Relaxed structures: CaSb

One point defect at a time was put into CaSb: Ca vacancy (site 2 of 2); Ca interstitial. The perfect cell has 36 atoms. Its lattice was held, and the atoms relaxed.

CaSb (P-62m), relaxed in r2SCAN:
{"group": "P-62m", "cell": {"a": 8.395, "c": 6.449}, "sites": [["Ca", "3f", 0, 0.6786, 0], ["Ca", "3g", 0, 0.3472, 0.5], ["Sb", "2e", 0, 0, 0.2762], ["Sb", "4h", "1/3", "2/3", 0.2311]]}

CaSb (started in P-62m), relaxed in PBEsol:
{"group": "P31m", "cell": {"a": 8.263, "c": 6.402}, "sites": [["Ca", "3c", 0, 0.3454, 0.5003], ["Ca", "3c", 0, 0.6711, 0.9997], ["Sb", "1a", 0, 0, 0.2732], ["Sb", "1a", 0, 0, 0.7271], ["Sb", "2b", "1/3", "2/3", 0.2449], ["Sb", "2b", "1/3", "2/3", 0.7549]]}

A neutral Ca vacancy (site 2 of 2) in CaSb (P-62m), 36-atom cell, relaxed in r2SCAN:
35
Lattice="-4.1974 7.2702 -6.4491 8.3949 0 -6.4491 -4.1974 -7.2702 -6.4491" pbc="T T T"
Sb 0.06 0 -17.56
Ca 1.468 -2.506 -16.125
Ca 1.468 2.506 -16.125
Sb 0.039 0 -14.716
Ca -1.362 -2.269 -12.96
Ca -1.362 2.269 -12.96
Ca -5.67 0 -12.929
Ca 2.673 0 -12.911
Ca 2.828 -4.988 -12.838
Ca 2.828 4.988 -12.838
Sb -0.015 -4.829 -11.456
Sb -0.015 4.829 -11.456
Sb -4.196 -2.45 -11.432
Sb 4.192 -2.427 -11.429
Sb -4.196 2.45 -11.432
Sb 4.192 2.427 -11.429
Sb -0.013 0 -11.106
Ca -2.712 -4.753 -9.666
Ca 1.431 -2.553 -9.673
Ca -2.927 0 -9.676
Ca 5.467 0 -9.657
Ca 1.431 2.553 -9.673
Ca -2.712 4.753 -9.666
Sb 0.017 0 -8.23
Sb 0.001 -4.856 -7.908
Sb -4.199 -2.44 -7.902
Sb 4.183 -2.446 -7.925
Sb -4.199 2.44 -7.902
Sb 4.183 2.446 -7.925
Sb 0.001 4.856 -7.908
Ca -1.341 -2.31 -6.454
Ca -1.341 2.31 -6.454
Ca 2.722 0 -6.404
Sb -0.007 0 -4.651
Sb -0.022 0 -1.773

A neutral Ca vacancy (site 2 of 2) in CaSb (P-62m), 36-atom cell, relaxed in PBEsol:
35
Lattice="-4.1314 7.1558 -6.4024 8.2628 0 -6.4024 -4.1314 -7.1558 -6.4024" pbc="T T T"
Sb 0.032 0 -17.441
Ca 1.437 -2.456 -16.006
Ca 1.437 2.456 -16.006
Sb 0.012 0 -14.59
Ca 2.788 -4.898 -12.76
Ca -1.335 -2.257 -12.846
Ca -5.593 0 -12.822
Ca 2.631 0 -12.819
Ca -1.335 2.257 -12.846
Ca 2.788 4.898 -12.76
Sb 0.005 -4.789 -11.345
Sb -4.128 -2.405 -11.339
Sb 4.126 -2.389 -11.332
Sb -4.128 2.405 -11.339
Sb 4.126 2.389 -11.332
Sb 0.005 4.789 -11.345
Sb -0.02 0 -11.039
Ca -2.671 -4.684 -9.597
Ca 1.404 -2.508 -9.602
Ca -2.875 0 -9.605
Ca 5.386 0 -9.591
Ca 1.404 2.508 -9.602
Ca -2.671 4.684 -9.597
Sb 0.015 0 -8.155
Sb 0.016 -4.809 -7.875
Sb -4.134 -2.401 -7.862
Sb 4.122 -2.402 -7.877
Sb -4.134 2.401 -7.862
Sb 4.122 2.402 -7.877
Sb 0.016 4.809 -7.875
Ca -1.319 -2.291 -6.414
Ca 2.678 0 -6.374
Ca -1.319 2.291 -6.414
Sb -0.008 0 -4.638
Sb -0.028 0 -1.752

A neutral Ca interstitial in CaSb (P-62m), 36-atom cell, relaxed in r2SCAN (doubtful: the cell's symmetry or starting geometry may have kept it from a lower structure):
{"group": "R3m", "cell": {"a": 14.54, "c": 19.347}, "sites": [["Ca", "3a", 0, 0, 0.2166], ["Ca", "3a", 0, 0, 0.5478], ["Ca", "3a", 0, 0, 0.7244], ["Ca", "3a", 0, 0, 0.9021], ["Ca", "9b", 0.2088, 0.4176, 0.3875], ["Ca", "9b", 0.2195, 0.1097, 0.3875], ["Ca", "9b", 0.2209, 0.4417, 0.7226], ["Ca", "18c", 0.0004, 0.3334, 0.5551], ["Sb", "9b", 0.1077, 0.2153, 0.3007], ["Sb", "9b", 0.1084, 0.2167, 0.4738], ["Sb", "9b", 0.1084, 0.2168, 0.8058], ["Sb", "9b", 0.1085, 0.2171, 0.6399], ["Sb", "9b", 0.1093, 0.5546, 0.6401], ["Sb", "9b", 0.1094, 0.5547, 0.804]]}

A neutral Ca interstitial in CaSb (P-62m), 36-atom cell, relaxed in PBEsol (doubtful: the cell's symmetry or starting geometry may have kept it from a lower structure):
{"group": "R3m", "cell": {"a": 14.312, "c": 19.207}, "sites": [["Ca", "3a", 0, 0, 0.0577], ["Ca", "3a", 0, 0, 0.2345], ["Ca", "3a", 0, 0, 0.5489], ["Ca", "3a", 0, 0, 0.882], ["Ca", "9b", 0.2089, 0.4178, 0.7204], ["Ca", "9b", 0.2195, 0.1097, 0.7206], ["Ca", "9b", 0.221, 0.442, 0.0555], ["Ca", "18c", 0.0003, 0.3334, 0.8881], ["Sb", "9b", 0.1073, 0.2147, 0.6338], ["Sb", "9b", 0.1082, 0.2164, 0.8069], ["Sb", "9b", 0.1087, 0.2173, 0.1389], ["Sb", "9b", 0.1088, 0.2176, 0.9728], ["Sb", "9b", 0.1089, 0.5545, 0.973], ["Sb", "9b", 0.1092, 0.5546, 0.137]]}
